Relaxed crystal structures

Co3FeN4 (P-43m), relaxed in r2SCAN:
{"group": "P-43m", "cell": {"a": 4.233}, "sites": [["Fe", "1a", 0, 0, 0], ["Co", "3c", 0, 0.5, 0.5], ["N", "4e", 0.245, 0.245, 0.245]]}
